Relaxed structures: Imma Ca3GeO(121) on Fd-3m Ge(110)

1 cell of Ca3GeO(121) on 3 of Ge(110), with [1-11] along [1-1-2]; the film is strained by +4.4% and +4.0% in the plane and −1.8% along its normal. The learned potential PET-MAD placed the film on the substrate, for up to three pairs of terminations. DFT then relaxed up to 6 Å on each side of the interface, with the rest of the substrate held and the rest of the film rigid, and the same atoms of each slab alone.

The interface (42 Ca, 80 Ge, 6 H and 14 O atoms), relaxed in r2SCAN+rVV10:
142
Lattice="4.0008 5.658 0 -8.0016 5.658 0 0 0 60.48" pbc="T T F"
H 0.011 1.942 7.807
H -6 5.136 7.804
H -1.999 5.136 7.804
H 2.002 5.136 7.804
H -3.99 7.6 7.807
H 0.011 7.6 7.807
Ge -3.997 2.852 9.049
Ge 0.004 2.852 9.049
Ge -1.997 4.229 9.049
Ge 2.004 4.229 9.049
Ge -3.997 8.509 9.049
Ge -1.997 9.887 9.049
Ge 0.004 1.418 11.02
Ge -5.998 5.659 11.021
Ge -1.997 5.659 11.021
Ge 2.004 5.659 11.021
Ge -3.997 7.076 11.02
Ge 0.004 7.076 11.02
Ge -3.999 2.829 13.023
Ge 0.002 2.829 13.023
Ge -5.999 4.246 13.023
Ge -1.998 4.246 13.023
Ge 2.003 4.246 13.023
Ge -3.999 8.487 13.023
Ge 0 1.415 15.024
Ge -6.001 5.658 15.024
Ge -2 5.658 15.024
Ge 2 5.658 15.024
Ge -4.001 7.072 15.024
Ge 0 7.072 15.024
Ge -4.001 2.829 17.024
Ge 0 2.829 17.024
Ge -6.001 4.244 17.024
Ge -2 4.244 17.024
Ge 2 4.244 17.024
Ge -4.001 8.487 17.024
Ge 0 1.415 19.024
Ge -6.001 5.658 19.024
Ge -2 5.658 19.024
Ge 2 5.658 19.024
Ge -4.001 7.072 19.024
Ge 0 7.072 19.024
Ge -4.001 2.829 21.025
Ge 0 2.829 21.025
Ge -6.001 4.244 21.025
Ge -2 4.244 21.025
Ge 2 4.244 21.025
Ge -4.001 8.487 21.025
Ge 0 1.415 23.025
Ge -6.001 5.658 23.025
Ge -2 5.658 23.025
Ge 2 5.658 23.025
Ge -4.001 7.072 23.025
Ge 0 7.072 23.025
Ge -0.054 2.881 25.002
Ge 1.995 4.209 24.964
Ge -5.962 4.26 25.033
Ge -3.97 8.514 24.973
Ge -2.052 4.313 25.13
Ge 0.025 8.439 25.058
Ge -0.005 1.518 27.005
Ge 2.196 5.51 26.996
Ge -6.032 5.746 26.978
Ge -4.044 7.213 27.028
Ge 0.018 7.034 27.105
Ge -2.03 5.641 27.305
Ge -4.584 9.291 28.516
Ge -6.2 4.5 29.065
Ge -0.369 8.444 29.124
Ge -0.464 2.215 29.336
Ge -2.174 4.07 29.468
Ca 1.012 5.941 29.907
Ca -4.058 6.506 30.049
Ge 1.662 3.079 30.268
Ca -3.831 10.626 31.529
Ge -2.12 4.985 31.912
O 1.515 6.451 31.978
Ca -0.462 7.816 32.055
Ge -5.973 7.695 32.337
O -2.243 9.254 32.259
Ca -1.296 2.095 33.309
Ca 0.864 4.799 33.27
Ca -5.038 5.026 33.378
Ca -3.284 8.005 33.686
Ca -2.102 5.049 35.047
O -0.244 3.534 35.133
O -4.208 6.296 35.196
Ge -0.259 7.706 35.223
Ge -4.269 10.637 35.156
Ca -6.402 7.617 35.27
Ca -5.159 4.644 36.597
Ca 0.877 5.027 36.592
Ca -1.353 2.351 36.9
Ca -3.389 7.622 36.907
Ca -4.142 10.737 38.265
Ge -2.264 4.933 38.37
O 1.742 6.333 38.381
Ge -6.251 7.731 38.388
O -2.257 9.164 38.381
Ca -0.373 7.585 38.498
Ca 0.838 4.658 39.862
Ca -5.128 5.041 39.857
Ca -1.393 1.978 40.171
Ca -3.358 8.023 40.165
Ca -2.145 5.093 41.529
O -0.261 3.52 41.646
O -4.263 6.347 41.645
Ge -4.269 10.605 41.635
Ge -0.254 7.745 41.653
Ca -6.378 7.599 41.763
Ca -5.168 4.672 43.126
Ca 0.869 5.055 43.121
Ca -1.362 2.379 43.43
Ca -3.398 7.651 43.436
Ca -4.15 10.765 44.794
Ge -2.272 4.961 44.899
O 1.734 6.361 44.91
Ge -6.26 7.759 44.918
O -2.266 9.192 44.91
Ca -0.381 7.613 45.027
Ca 0.829 4.686 46.391
Ca -5.137 5.069 46.386
Ca -1.401 2.007 46.7
Ca -3.366 8.051 46.694
O -0.27 3.516 48.134
Ca -2.134 5.151 48.083
O -4.273 6.398 48.14
Ca -6.412 7.581 48.234
Ge -0.314 7.831 48.192
Ge -4.328 10.644 48.174
Ca -1.515 2.249 49.687
Ca -3.356 7.928 49.685
Ca 0.811 4.819 49.97
Ca -5.063 4.918 49.987
Ge -2.2 4.991 51.304
Ge -6.251 7.746 51.337
Ca -0.359 7.624 51.444
Ca -4.156 10.768 51.388
O 1.949 6.668 51.485
O -2.455 8.898 51.494
Ca -0.897 2.645 52.668
Ca -3.63 7.299 52.683

The strained slab of Imma Ca3GeO(121) alone (42 Ca, 14 Ge and 14 O atoms), relaxed in r2SCAN+rVV10:
70
Lattice="4.0008 5.658 0 -8.0016 5.658 0 0 0 35.84" pbc="T T F"
Ca 0.541 4.596 6.876
Ca -3.464 7.483 6.949
O 1.676 6.187 8.134
Ge -2.086 5.133 8.227
O -2.35 9.072 8.181
Ca -4.142 10.755 8.158
Ca -0.261 7.71 8.303
Ge -6.124 7.937 8.269
Ca -5.045 5.128 9.394
Ca -1.191 2.285 9.556
Ca 1 4.953 9.892
Ca -3.223 8.085 10.042
Ca -2.135 5.107 11.328
O -0.207 3.596 11.416
O -4.212 6.381 11.413
Ge -0.16 7.8 11.41
Ge -4.184 10.718 11.382
Ca -6.346 7.622 11.498
Ca -5.126 4.713 12.875
Ca 0.91 5.096 12.87
Ca -1.32 2.42 13.179
Ca -3.356 7.692 13.185
Ca -4.108 10.806 14.543
Ge -2.231 5.002 14.648
O 1.776 6.402 14.659
Ge -6.218 7.8 14.667
O -2.224 9.233 14.659
Ca -0.34 7.654 14.776
Ca 0.871 4.727 16.14
Ca -5.095 5.11 16.135
Ca -1.36 2.047 16.449
Ca -3.325 8.092 16.443
Ca -2.112 5.162 17.808
O -0.228 3.589 17.924
O -4.23 6.416 17.924
Ge -0.221 7.814 17.931
Ge -4.235 10.674 17.913
Ca -6.345 7.668 18.041
Ca -5.135 4.741 19.404
Ca 0.902 5.124 19.4
Ca -1.328 2.448 19.708
Ca -3.364 7.72 19.714
Ca -4.117 10.834 21.072
Ge -2.239 5.03 21.177
O 1.767 6.43 21.188
Ge -6.226 7.828 21.196
O -2.232 9.261 21.188
Ca -0.348 7.682 21.305
Ca 0.863 4.755 22.669
Ca -5.104 5.138 22.664
Ca -1.368 2.076 22.979
Ca -3.333 8.12 22.972
O -0.237 3.585 24.412
Ca -2.1 5.22 24.361
O -4.239 6.467 24.418
Ca -6.379 7.65 24.512
Ge -0.281 7.9 24.471
Ge -4.295 10.713 24.452
Ca -1.482 2.318 25.965
Ca -3.322 7.997 25.964
Ca 0.844 4.888 26.248
Ca -5.03 4.987 26.266
Ge -2.167 5.06 27.582
Ge -6.218 7.815 27.615
Ca -0.326 7.693 27.722
Ca -4.123 10.837 27.666
O 1.982 6.737 27.763
O -2.422 8.967 27.772
Ca -0.864 2.714 28.946
Ca -3.597 7.368 28.961

The interface (42 Ca, 80 Ge, 6 H and 14 O atoms), relaxed in r2SCAN+rVV10:
142
Lattice="4.0008 5.658 0 -8.0016 5.658 0 0 0 60.48" pbc="T T F"
H -6 5.136 7.849
H -1.999 5.136 7.849
H 2.002 5.136 7.849
H 0.011 1.942 7.853
H -3.99 7.6 7.853
H 0.011 7.6 7.853
Ge -3.997 2.852 9.095
Ge 0.004 2.852 9.095
Ge -1.997 4.229 9.095
Ge 2.004 4.229 9.095
Ge -3.997 8.509 9.095
Ge -1.997 9.887 9.095
Ge 0.004 1.418 11.066
Ge -5.998 5.659 11.066
Ge -1.997 5.659 11.066
Ge 2.004 5.659 11.066
Ge -3.997 7.076 11.066
Ge 0.004 7.076 11.066
Ge -3.999 2.829 13.069
Ge 0.002 2.829 13.069
Ge -5.999 4.246 13.068
Ge -1.998 4.246 13.068
Ge 2.003 4.246 13.068
Ge -3.999 8.487 13.069
Ge 0 1.415 15.069
Ge -6.001 5.658 15.069
Ge -2 5.658 15.069
Ge 2 5.658 15.069
Ge -4.001 7.072 15.069
Ge 0 7.072 15.069
Ge -4.001 2.829 17.069
Ge 0 2.829 17.069
Ge -6.001 4.244 17.069
Ge -2 4.244 17.069
Ge 2 4.244 17.069
Ge -4.001 8.487 17.069
Ge 0 1.415 19.07
Ge -6.001 5.658 19.07
Ge -2 5.658 19.07
Ge 2 5.658 19.07
Ge -4.001 7.072 19.07
Ge 0 7.072 19.07
Ge -4.001 2.829 21.07
Ge 0 2.829 21.07
Ge -6.001 4.244 21.07
Ge -2 4.244 21.07
Ge 2 4.244 21.07
Ge -4.001 8.487 21.07
Ge 0 1.415 23.071
Ge -6.001 5.658 23.071
Ge -2 5.658 23.071
Ge 2 5.658 23.071
Ge -4.001 7.072 23.071
Ge 0 7.072 23.071
Ge -6.007 4.249 25.049
Ge -0.003 2.822 25.064
Ge -2.005 4.225 25.051
Ge 2.001 4.244 25.119
Ge -4.006 8.489 25.108
Ge -0.008 8.474 25.055
Ge -0.032 1.4 27.03
Ge -5.993 5.679 27.016
Ge -2.047 5.773 26.986
Ge 0.061 7.01 26.998
Ge 2.039 5.557 27.229
Ge -4.041 7.186 27.205
Ge -2.041 3.858 28.438
Ge -5.864 4.369 29.032
Ge -0.036 8.422 29.006
Ge -0.054 2.755 29.133
Ge -3.699 8.496 29.405
Ge 2.014 4.225 29.47
Ca -0.733 5.907 30.16
Ca -5.995 6.927 30.379
Ca -4.574 4.215 31.735
Ge -3.173 7.158 31.659
Ca -1.074 1.571 31.776
Ge 1.21 4.502 31.957
O -7.056 6.051 32.054
O -2.763 3.041 32.214
Ca -3.888 9.921 33.05
Ca -1.677 4.538 33.328
Ca -6.034 7.133 33.659
Ca 0.277 7.468 33.703
Ge -4.806 4.487 35.081
Ca 1.335 4.621 35.081
O -0.813 5.9 35.104
O -4.826 8.746 35.11
Ge -0.826 1.662 35.21
Ca -2.933 7.244 35.207
Ca -1.723 4.246 36.583
Ca -3.689 10.287 36.578
Ca 0.047 7.224 36.893
Ca -5.919 7.611 36.886
Ca -4.706 4.681 38.251
O -2.822 3.108 38.367
Ge 1.172 4.534 38.356
O -6.824 5.935 38.367
Ge -2.815 7.333 38.374
Ca -0.938 1.529 38.484
Ca -1.692 4.643 39.843
Ca -3.728 9.918 39.848
Ca -5.958 7.238 40.157
Ca 0.078 7.625 40.151
Ca 1.291 4.695 41.515
Ge -0.819 1.689 41.639
Ge -4.833 4.548 41.621
O -0.827 5.949 41.631
O -4.827 8.78 41.632
Ca -2.942 7.201 41.749
Ca -1.732 4.274 43.112
Ca -3.697 10.315 43.107
Ca 0.039 7.252 43.422
Ca -5.927 7.639 43.416
Ca -4.715 4.709 44.78
O -2.83 3.136 44.896
Ge 1.164 4.562 44.885
O -6.832 5.963 44.896
Ge -2.824 7.361 44.904
Ca -0.946 1.557 45.013
Ca -1.701 4.671 46.372
Ca -3.736 9.946 46.377
Ca -5.967 7.266 46.686
Ca 0.07 7.653 46.68
Ge -0.818 1.708 48.145
Ge -4.829 4.572 48.132
Ca 1.277 4.724 48.085
O -0.845 6 48.125
O -4.835 8.772 48.123
Ca -2.966 7.213 48.225
Ca -1.788 4.315 49.498
Ca -3.661 10.308 49.492
Ca -0.043 7.317 50.111
Ca -5.872 7.624 50.108
Ca -0.956 1.613 51.334
Ge 1.154 4.632 51.296
Ca -4.778 4.695 51.305
Ge -2.906 7.37 51.333
O -2.666 3.394 51.38
O -7.038 5.725 51.39
Ca -1.521 4.995 52.581
Ca -4.149 9.764 52.585

The strained slab of Imma Ca3GeO(121) alone (42 Ca, 14 Ge and 14 O atoms), relaxed in r2SCAN+rVV10:
70
Lattice="4.0008 5.658 0 -8.0016 5.658 0 0 0 35.84" pbc="T T F"
Ca -0.16 6.958 6.961
Ca -5.535 7.858 6.958
Ca -0.885 1.647 8.241
O -3.011 2.901 8.163
Ge 1.211 4.596 8.22
Ca -4.752 4.657 8.192
O -6.641 6.23 8.157
Ge -2.844 7.345 8.248
Ca -1.689 4.652 9.445
Ca -3.813 10.037 9.435
Ca -5.97 7.286 10.037
Ca 0.149 7.62 10.036
Ca 1.272 4.712 11.327
Ge -0.834 1.722 11.404
Ge -4.835 4.585 11.382
O -0.833 5.957 11.415
O -4.835 8.843 11.419
Ca -2.929 7.266 11.477
Ca -1.742 4.308 12.871
Ca -3.707 10.348 12.866
Ca 0.028 7.286 13.181
Ca -5.937 7.673 13.174
Ca -4.725 4.743 14.539
Ge 1.154 4.596 14.644
O -2.84 3.17 14.655
O -6.843 5.997 14.655
Ge -2.834 7.395 14.662
Ca -0.956 1.591 14.772
Ca -1.711 4.705 16.131
Ca -3.746 9.979 16.136
Ca -5.977 7.3 16.445
Ca 0.06 7.687 16.439
Ca 1.272 4.757 17.803
Ge -0.837 1.751 17.927
Ge -4.852 4.61 17.909
O -0.845 6.011 17.919
O -4.845 8.842 17.919
Ca -2.961 7.263 18.037
Ca -1.75 4.335 19.4
Ca -3.715 10.377 19.395
Ca 0.02 7.314 19.71
Ca -5.946 7.701 19.703
Ca -4.733 4.771 21.068
O -2.849 3.198 21.184
Ge 1.145 4.624 21.173
O -6.851 6.025 21.184
Ge -2.842 7.423 21.192
Ca -0.964 1.619 21.301
Ca -1.719 4.733 22.66
Ca -3.755 10.008 22.665
Ca -5.985 7.328 22.974
Ca 0.052 7.715 22.968
Ge -0.837 1.77 24.433
Ge -4.847 4.634 24.42
Ca 1.259 4.786 24.373
O -0.863 6.062 24.413
O -4.854 8.834 24.411
Ca -2.985 7.275 24.512
Ca -1.806 4.377 25.786
Ca -3.679 10.37 25.78
Ca -0.061 7.378 26.399
Ca -5.891 7.686 26.396
Ca -0.974 1.674 27.622
Ge 1.136 4.694 27.584
Ca -4.796 4.756 27.593
Ge -2.925 7.432 27.621
O -2.685 3.456 27.669
O -7.056 5.787 27.678
Ca -1.539 5.057 28.869
Ca -4.168 9.826 28.873
